Relaxed structures: I4/mmm NbPd3(001) on Fm-3m Cu(100)

4 cells of NbPd3(001) on 9 of Cu(100), with [010] along [011]; the film is strained by −2.8% and −2.8% in the plane and +3.0% along its normal. The learned potential PET-MAD placed the film on the substrate, for up to three pairs of terminations. DFT then relaxed up to 6 Å on each side of the interface, with the rest of the substrate held and the rest of the film rigid, and the same atoms of each slab alone.

The interface (63 Cu, 12 Nb and 36 Pd atoms), relaxed in r2SCAN+rVV10:
111
Lattice="7.5718 0 0 0 7.5718 0 0 0 36" pbc="T T F"
Cu 0 2.523 6.54
Cu 2.524 2.523 6.54
Cu 5.048 2.523 6.54
Cu 0 5.047 6.54
Cu 2.524 5.047 6.54
Cu 5.048 5.047 6.54
Cu 0 7.57 6.54
Cu 2.524 7.57 6.54
Cu 5.048 7.57 6.54
Cu 1.261 1.261 8.258
Cu 3.785 1.261 8.258
Cu 6.309 1.261 8.258
Cu 1.261 3.784 8.258
Cu 3.785 3.784 8.258
Cu 6.309 3.784 8.258
Cu 1.261 6.308 8.258
Cu 3.785 6.308 8.258
Cu 6.309 6.308 8.258
Cu 0.001 0.001 10.036
Cu 2.525 0.001 10.036
Cu 5.048 0.001 10.036
Cu 0.001 2.525 10.036
Cu 2.525 2.525 10.036
Cu 5.048 2.525 10.036
Cu 0.001 5.049 10.036
Cu 2.525 5.049 10.036
Cu 5.048 5.049 10.036
Cu 1.262 1.262 11.79
Cu 3.786 1.262 11.79
Cu 6.31 1.262 11.79
Cu 1.262 3.786 11.79
Cu 3.786 3.786 11.79
Cu 6.31 3.786 11.79
Cu 1.262 6.31 11.79
Cu 3.786 6.31 11.79
Cu 6.31 6.31 11.79
Cu 0 0 13.549
Cu 0.001 2.529 13.558
Cu 2.525 2.524 13.568
Cu 5.048 2.524 13.567
Cu 0.001 5.046 13.557
Cu 2.523 5.048 13.571
Cu 5.048 5.048 13.57
Cu 2.527 7.57 13.557
Cu 5.044 7.57 13.558
Cu 1.277 1.276 15.297
Cu 6.294 1.278 15.293
Cu 3.788 3.781 15.279
Cu 1.272 6.299 15.306
Cu 6.298 6.297 15.303
Cu 3.785 1.215 15.362
Cu 1.221 3.789 15.362
Cu 6.354 3.789 15.362
Cu 3.785 6.349 15.363
Cu 7.565 0.019 16.907
Cu 2.561 2.554 17.038
Cu 5.017 2.553 17.038
Cu 2.562 5.006 17.038
Cu 5.013 5.007 17.039
Cu 0.004 2.453 17.207
Cu 0.004 5.148 17.235
Cu 2.432 7.562 17.225
Cu 5.128 7.562 17.215
Pd 1.855 1.82 19.273
Pd 5.742 1.812 19.266
Nb 3.801 3.746 19.294
Pd 1.872 5.681 19.289
Pd 5.725 5.689 19.283
Nb 0.018 7.523 19.412
Nb 0.01 3.76 19.46
Nb 3.795 7.542 19.459
Pd 0.012 1.855 21.408
Pd 3.799 1.868 21.355
Pd 1.915 3.749 21.358
Pd 5.682 3.749 21.357
Pd 0.012 5.645 21.416
Pd 3.799 5.634 21.359
Pd 1.904 7.538 21.413
Pd 5.694 7.538 21.41
Pd 0.012 3.749 23.448
Pd 3.798 3.751 23.445
Pd 3.799 7.537 23.448
Nb 1.91 1.862 23.488
Nb 5.688 1.862 23.488
Nb 1.909 5.64 23.489
Nb 5.688 5.64 23.489
Pd 0.012 7.538 23.468
Pd 0.013 1.858 25.511
Pd 3.799 1.858 25.511
Pd 1.905 3.751 25.511
Pd 5.691 3.751 25.511
Pd 0.013 5.644 25.511
Pd 3.799 5.644 25.511
Pd 1.905 7.537 25.511
Pd 5.691 7.537 25.511
Pd 1.903 1.86 27.568
Pd 5.689 1.86 27.568
Nb 0.012 3.752 27.573
Nb 3.798 3.752 27.573
Pd 1.903 5.646 27.568
Pd 5.689 5.646 27.568
Nb 0.012 7.537 27.573
Nb 3.798 7.537 27.573
Pd 0.013 1.859 29.5
Pd 3.798 1.859 29.5
Pd 1.905 3.752 29.501
Pd 5.691 3.752 29.501
Pd 0.013 5.645 29.5
Pd 3.798 5.645 29.5
Pd 1.905 7.538 29.501
Pd 5.691 7.538 29.501

The strained slab of I4/mmm NbPd3(001) alone (12 Nb and 36 Pd atoms), relaxed in r2SCAN+rVV10:
48
Lattice="7.5718 0 0 0 7.5718 0 0 0 24" pbc="T T F"
Pd 1.906 1.857 6.905
Pd 5.692 1.857 6.905
Nb 0.014 3.749 6.937
Nb 3.8 3.749 6.937
Pd 1.906 5.643 6.905
Pd 5.692 5.643 6.905
Nb 0.014 7.535 6.937
Nb 3.8 7.535 6.937
Pd 0.014 1.857 8.956
Pd 3.8 1.857 8.956
Pd 1.907 3.75 8.956
Pd 5.693 3.75 8.956
Pd 0.014 5.643 8.956
Pd 3.8 5.643 8.956
Pd 1.907 7.536 8.956
Pd 5.693 7.536 8.956
Nb 1.907 1.856 11.044
Nb 5.693 1.856 11.044
Pd 0.014 3.75 11.031
Pd 3.8 3.75 11.031
Nb 1.907 5.642 11.044
Nb 5.693 5.642 11.044
Pd 0.014 7.536 11.031
Pd 3.8 7.536 11.031
Pd 0.015 1.856 13.073
Pd 3.801 1.856 13.073
Pd 1.907 3.749 13.073
Pd 5.693 3.749 13.073
Pd 0.015 5.642 13.073
Pd 3.801 5.642 13.073
Pd 1.907 7.535 13.073
Pd 5.693 7.535 13.073
Pd 1.905 1.858 15.13
Pd 5.691 1.858 15.13
Nb 0.014 3.75 15.135
Nb 3.8 3.75 15.135
Pd 1.905 5.644 15.13
Pd 5.691 5.644 15.13
Nb 0.014 7.536 15.135
Nb 3.8 7.536 15.135
Pd 0.014 1.858 17.062
Pd 3.8 1.858 17.062
Pd 1.907 3.751 17.063
Pd 5.693 3.751 17.063
Pd 0.014 5.644 17.062
Pd 3.8 5.644 17.062
Pd 1.907 7.537 17.063
Pd 5.693 7.537 17.063

The interface (63 Cu, 12 Nb and 36 Pd atoms), relaxed in r2SCAN+rVV10:
111
Lattice="7.5718 0 0 0 7.5718 0 0 0 36" pbc="T T F"
Cu 0 2.523 6.563
Cu 2.524 2.523 6.563
Cu 5.048 2.523 6.563
Cu 0 5.047 6.563
Cu 2.524 5.047 6.563
Cu 5.048 5.047 6.563
Cu 0 7.57 6.563
Cu 2.524 7.57 6.563
Cu 5.048 7.57 6.563
Cu 1.261 1.261 8.281
Cu 3.785 1.261 8.281
Cu 6.309 1.261 8.281
Cu 1.261 3.784 8.281
Cu 3.785 3.784 8.281
Cu 6.309 3.784 8.281
Cu 1.261 6.308 8.281
Cu 3.785 6.308 8.281
Cu 6.309 6.308 8.281
Cu 0.001 0.001 10.058
Cu 2.525 0.001 10.058
Cu 5.048 0.001 10.058
Cu 0.001 2.525 10.058
Cu 2.525 2.525 10.058
Cu 5.048 2.525 10.058
Cu 0.001 5.049 10.058
Cu 2.525 5.049 10.058
Cu 5.048 5.049 10.058
Cu 1.262 1.262 11.812
Cu 3.786 1.262 11.812
Cu 6.31 1.262 11.812
Cu 1.262 3.786 11.812
Cu 3.786 3.786 11.812
Cu 6.31 3.786 11.812
Cu 1.262 6.31 11.812
Cu 3.786 6.31 11.812
Cu 6.31 6.31 11.812
Cu 2.507 -0.001 13.601
Cu 2.515 2.515 13.591
Cu 5.055 2.516 13.591
Cu 7.571 2.508 13.601
Cu 2.515 5.056 13.591
Cu 5.055 5.055 13.59
Cu 7.571 5.061 13.601
Cu 5.06 7.571 13.602
Cu 7.571 7.571 13.617
Cu 3.78 1.271 15.326
Cu 1.27 3.783 15.324
Cu 3.79 3.788 15.344
Cu 6.297 3.782 15.334
Cu 3.781 6.298 15.332
Cu 1.24 1.24 15.419
Cu 6.326 1.245 15.413
Cu 1.243 6.329 15.416
Cu 6.323 6.322 15.411
Cu 2.584 0.003 17.099
Cu 4.978 0.001 17.069
Cu 2.524 2.529 17.089
Cu 5.044 2.514 17.108
Cu 0.002 2.585 17.091
Cu 0.004 4.979 17.076
Cu 2.517 5.043 17.099
Cu 5.052 5.054 17.121
Cu 7.545 7.556 17.375
Pd 3.716 1.789 19.23
Pd 1.758 3.748 19.221
Pd 5.667 3.746 19.26
Pd 3.718 5.699 19.253
Pd 7.498 1.807 19.389
Pd 7.496 5.683 19.391
Pd 1.777 7.528 19.389
Pd 5.652 7.53 19.393
Pd 3.706 3.74 21.169
Nb 1.829 1.86 21.284
Nb 5.597 1.859 21.291
Pd 7.504 3.744 21.28
Nb 1.828 5.628 21.288
Nb 5.597 5.629 21.295
Pd 3.713 7.534 21.281
Pd 7.499 7.53 21.365
Pd 3.712 1.862 23.356
Pd 7.499 1.862 23.375
Pd 1.83 3.744 23.356
Pd 5.595 3.744 23.355
Pd 3.712 5.626 23.355
Pd 7.499 5.626 23.376
Pd 1.831 7.53 23.374
Pd 5.594 7.53 23.376
Pd 1.82 1.852 25.428
Pd 5.606 1.852 25.428
Nb 3.712 3.744 25.385
Nb 7.498 3.744 25.385
Pd 1.82 5.638 25.428
Pd 5.606 5.638 25.428
Nb 3.712 7.529 25.385
Nb 7.498 7.529 25.385
Pd 3.714 1.851 27.474
Pd 7.5 1.851 27.474
Pd 1.821 3.744 27.475
Pd 5.607 3.744 27.475
Pd 3.714 5.636 27.474
Pd 7.5 5.636 27.474
Pd 1.821 7.53 27.475
Pd 5.607 7.53 27.475
Nb 1.819 1.852 29.487
Nb 5.604 1.852 29.487
Pd 3.709 3.747 29.501
Pd 7.495 3.747 29.501
Nb 1.819 5.638 29.487
Nb 5.604 5.638 29.487
Pd 3.709 7.533 29.501
Pd 7.495 7.533 29.501

The strained slab of I4/mmm NbPd3(001) alone (12 Nb and 36 Pd atoms), relaxed in r2SCAN+rVV10:
48
Lattice="7.5718 0 0 0 7.5718 0 0 0 24" pbc="T T F"
Pd 3.703 1.845 6.914
Pd 7.491 1.845 6.914
Pd 1.811 3.739 6.914
Pd 5.597 3.737 6.914
Pd 3.705 5.631 6.914
Pd 7.489 5.631 6.914
Pd 1.811 7.523 6.914
Pd 5.597 7.525 6.914
Pd 3.704 3.738 8.828
Pd 7.49 3.738 8.828
Pd 3.704 7.524 8.828
Pd 7.49 7.524 8.828
Nb 1.811 1.846 8.864
Nb 5.597 1.846 8.864
Nb 1.811 5.631 8.864
Nb 5.597 5.631 8.864
Pd 3.704 1.845 10.933
Pd 7.49 1.845 10.933
Pd 1.811 3.738 10.933
Pd 5.597 3.738 10.933
Pd 3.704 5.631 10.933
Pd 7.49 5.631 10.933
Pd 1.811 7.524 10.933
Pd 5.597 7.524 10.933
Nb 3.703 3.737 12.947
Nb 7.489 3.737 12.947
Nb 3.703 7.523 12.947
Nb 7.489 7.523 12.947
Pd 1.812 1.845 12.99
Pd 5.597 1.845 12.99
Pd 1.812 5.631 12.99
Pd 5.597 5.631 12.99
Pd 3.705 1.844 15.036
Pd 7.491 1.844 15.036
Pd 1.813 3.737 15.036
Pd 5.599 3.737 15.036
Pd 3.705 5.63 15.036
Pd 7.491 5.63 15.036
Pd 1.813 7.523 15.036
Pd 5.599 7.523 15.036
Nb 1.81 1.845 17.049
Nb 5.596 1.845 17.049
Nb 1.81 5.631 17.049
Nb 5.596 5.631 17.049
Pd 3.701 3.74 17.063
Pd 7.486 3.74 17.063
Pd 3.701 7.526 17.063
Pd 7.486 7.526 17.063
